Relaxed point defects in Cd2ZnS3 (Imm2)

Each is one defect in a periodic cell, named by the atoms that it adds and removes. Nearby atoms may have rearranged, and its site needn't be the most stable one. Unless it was free, the lattice is the bulk crystal's, which may come from another functional.

Ag in place of one Cd atom (AgCd15S24Zn8, charge -1), relaxed in r2SCAN:
48
Lattice="8.0262 0 -5.7425 -8.0262 0 -5.7425 0 12.1181 0" pbc="T T T"
S -1.985 4.156 -9.934
S 1.982 4.155 -9.934
S -2.003 7.967 -9.923
S 1.998 7.967 -9.923
Cd -2.009 2.023 -8.639
Cd 2.012 2.022 -8.638
Zn -2.022 6.025 -8.609
Zn 2.018 6.026 -8.612
Cd -2.007 10.144 -8.624
Cd 2.006 10.142 -8.622
S -4.035 6.057 -7.34
S -0.003 6.059 -7.333
S 4.029 6.059 -7.339
S -4.009 1.912 -7.068
S 0.001 1.905 -7.075
S 4.013 1.911 -7.07
S -4.019 10.209 -7.071
S -0.001 10.205 -7.064
S 4.018 10.207 -7.07
Cd -4.037 8.03 -5.754
Cd 4.03 8.028 -5.751
Zn -4.017 0.009 -5.739
Zn 0.001 0.007 -5.738
Zn 4.018 0.009 -5.739
Cd -4.067 4.082 -5.722
Cd -0.001 4.075 -5.749
Cd 4.066 4.081 -5.724
Cd -0.003 8.028 -5.746
S -6.021 0.001 -4.466
S 2.009 0 -4.468
S 6.021 0.003 -4.465
S -2.008 12.117 -4.469
S -2.014 4.146 -4.212
S 2.012 4.147 -4.211
S -2.022 7.975 -4.212
S 2.014 7.974 -4.211
Cd -1.974 1.988 -2.853
Cd 1.98 1.989 -2.852
Zn -1.977 6.055 -2.863
Zn 1.967 6.054 -2.862
Cd -1.993 10.136 -2.876
Cd 1.99 10.136 -2.877
S -0.005 6.062 -1.625
S 0.002 1.895 -1.325
S -0.001 10.177 -1.312
Ag -0.001 4.087 -0.054
Zn 0.001 0.009 -0.027
Cd -0.003 7.972 -0.016

Ag in place of one Cd atom (AgCd31S48Zn16, atomic moments summing to 0.8 μB), relaxed in r2SCAN:
96
Lattice="8.0262 0 -11.4851 8.0262 0 11.4851 8.0262 -12.1181 0" pbc="T T T"
S 14.093 -7.916 -9.94
S 10.033 -4.149 -9.946
Cd 14.075 -10.092 -8.641
Zn 14.036 -6.053 -8.588
Cd 10.038 -1.982 -8.609
S 12.023 -6.048 -7.333
S 12.059 -10.205 -7.092
S 16.055 -10.216 -7.06
S 8.027 -1.911 -7.067
S 12.04 -1.913 -7.054
Cd 12.041 -8.039 -5.752
Cd 8.024 -4.094 -5.754
Zn 4.022 0 -5.755
Cd 16.05 -8.039 -5.741
Cd 12.028 -4.085 -5.724
Zn 8.023 -0.004 -5.723
Zn 12.045 -0.002 -5.716
S 6.014 -0.005 -4.468
S 10.032 -0.004 -4.46
S 10.033 -7.982 -4.216
S 14.041 -7.973 -4.198
S 18.057 -7.97 -4.195
S 6.01 -4.15 -4.218
S 10.01 -4.168 -4.183
S 14.039 -4.154 -4.183
Cd 10.042 -10.154 -2.888
Cd 14.047 -10.14 -2.865
Cd 18.077 -10.137 -2.858
Zn 14.023 -6.072 -2.85
Zn 18.048 -6.063 -2.855
Cd 6.02 -1.989 -2.871
Cd 10.026 -1.987 -2.864
Cd 14.044 -1.973 -2.869
Zn 9.995 -6.094 -2.849
S 7.975 -6.112 -1.628
S 12.011 -6.08 -1.59
S 16.039 -6.062 -1.595
S 8.078 -10.183 -1.337
S 12.044 -10.216 -1.329
S 16.057 -10.223 -1.326
S 20.09 -10.195 -1.322
S 4.013 -1.914 -1.328
S 8.019 -1.945 -1.316
S 12.037 -1.91 -1.322
S 16.058 -1.891 -1.329
Zn 8.049 -12.083 0.001
Zn 20.074 -12.109 0.008
Cd 11.973 -8.058 0.024
Ag 8.033 -8.048 -0.017
Cd 16.053 -8.047 0.006
Cd 20.128 -8.021 0.018
Cd 8.013 -4.158 -0.016
Cd 4.021 -4.089 -0.002
Cd 12.026 -4.091 -0.002
Cd 16.05 -4.074 -0.004
Zn 4.012 -0.003 0.008
Zn 8.02 -0.02 0.007
S 22.088 -12.096 1.266
S 2.016 -0.004 1.279
S 6.017 -0.001 1.271
S 10.033 -0.006 1.267
S 14.031 -7.972 1.527
S 18.074 -7.969 1.529
S 10.017 -4.179 1.54
S 14.042 -4.149 1.54
S 9.99 -8.003 1.565
S 6.018 -4.148 1.553
Cd 10.044 -10.141 2.884
Cd 14.04 -10.133 2.864
Cd 18.065 -10.136 2.861
Zn 10.009 -6.093 2.88
Zn 14.035 -6.069 2.867
Zn 18.056 -6.064 2.867
Cd 6.016 -1.978 2.872
Cd 10.024 -1.996 2.855
Cd 14.051 -1.969 2.86
S 12.029 -6.068 4.133
S 16.046 -6.068 4.127
S 8.016 -6.051 4.161
S 12.05 -10.225 4.426
S 16.055 -10.21 4.4
S 8.025 -1.911 4.414
S 12.037 -1.913 4.398
Zn 16.055 -12.115 5.742
Cd 12.031 -8.046 5.732
Cd 16.047 -8.043 5.736
Cd 12.026 -4.085 5.728
Cd 8.023 -4.074 5.758
S 14.059 -12.108 7.022
S 10.045 -0.008 6.987
S 14.036 -7.973 7.27
S 10.035 -4.15 7.294
Cd 14.095 -10.123 8.638
Zn 14.031 -6.062 8.602
Cd 10.036 -1.97 8.609
S 12.032 -6.06 9.875

Ag in place of one Cd atom (AgCd31S48Zn16, charge +1, atomic moments summing to 1.5 μB), relaxed in r2SCAN:
96
Lattice="8.0262 0 -11.4851 8.0262 0 11.4851 8.0262 -12.1181 0" pbc="T T T"
Zn 16.056 -12.116 -11.46
S 14.057 -7.948 -9.982
S 10.025 -4.149 -9.931
Cd 14.049 -10.1 -8.642
Zn 14.034 -6.069 -8.617
Cd 10.033 -1.98 -8.6
S 12.031 -6.063 -7.341
S 12.048 -10.206 -7.079
S 16.051 -10.204 -7.084
S 8.024 -1.909 -7.059
S 12.037 -1.913 -7.047
Zn 12.05 -12.11 -5.732
Zn 16.057 -12.111 -5.735
Zn 20.066 -12.111 -5.722
Cd 12.035 -8.041 -5.738
Cd 16.048 -8.042 -5.742
Cd 8.019 -4.087 -5.739
Cd 12.029 -4.092 -5.728
S 14.052 -12.115 -4.47
S 18.058 -12.114 -4.466
S 10.026 -7.975 -4.19
S 14.041 -7.967 -4.194
S 18.052 -7.97 -4.193
S 6.016 -4.163 -4.185
S 10.014 -4.163 -4.176
S 14.039 -4.154 -4.19
Cd 14.053 -10.137 -2.867
Cd 18.059 -10.137 -2.861
Zn 14.04 -6.063 -2.85
Zn 18.044 -6.067 -2.851
Cd 6.014 -1.976 -2.871
Cd 10.03 -1.974 -2.866
Cd 14.038 -1.977 -2.871
Cd 10.035 -10.141 -2.849
Zn 10.024 -6.08 -2.838
S 8.011 -6.086 -1.585
S 12.03 -6.063 -1.594
S 16.043 -6.055 -1.589
S 8.039 -10.194 -1.295
S 12.047 -10.212 -1.321
S 16.053 -10.218 -1.319
S 20.065 -10.207 -1.315
S 4.009 -1.908 -1.326
S 8.02 -1.918 -1.323
S 12.036 -1.906 -1.323
S 16.05 -1.895 -1.329
Ag 8.018 -8.042 -0.033
Cd 12.032 -8.045 0.011
Cd 16.046 -8.042 0.002
Cd 20.058 -8.037 0.015
Cd 4.001 -4.078 0.004
Cd 8.012 -4.092 0.002
Cd 12.037 -4.078 0.001
Cd 16.045 -4.076 0.01
Zn 4.013 -0.002 0.015
Zn 8.023 -0.005 0.022
Zn 12.038 0.001 0.017
S 10.034 -12.116 1.282
S 22.074 -12.109 1.277
S 6.016 -0.003 1.28
S 10.032 -0.002 1.277
S 10.006 -7.961 1.499
S 14.045 -7.97 1.545
S 18.044 -7.969 1.548
S 6.01 -4.149 1.548
S 10.022 -4.148 1.541
S 14.038 -4.146 1.553
Cd 10.028 -10.108 2.846
Cd 14.044 -10.138 2.874
Cd 18.055 -10.137 2.874
Zn 10.006 -6.065 2.858
Zn 14.032 -6.065 2.88
Zn 18.047 -6.066 2.885
Cd 6.012 -1.976 2.882
Cd 10.031 -1.975 2.879
Cd 14.044 -1.973 2.88
S 8.014 -6.066 4.135
S 12.018 -6.07 4.133
S 16.039 -6.063 4.146
S 12.028 -10.21 4.411
S 16.05 -10.209 4.418
S 8.023 -1.909 4.426
S 12.037 -1.913 4.43
Cd 12.03 -8.043 5.745
Cd 16.046 -8.039 5.747
Cd 8.019 -4.085 5.745
Cd 12.028 -4.096 5.745
Zn 16.055 -12.112 5.759
S 14.052 -12.102 7.027
S 18.064 -12.111 7.016
S 14.039 -7.975 7.294
S 10.025 -4.157 7.292
Zn 14.027 -6.076 8.639
Cd 10.034 -1.98 8.612
Cd 14.057 -10.13 8.651
S 12.027 -6.061 9.89
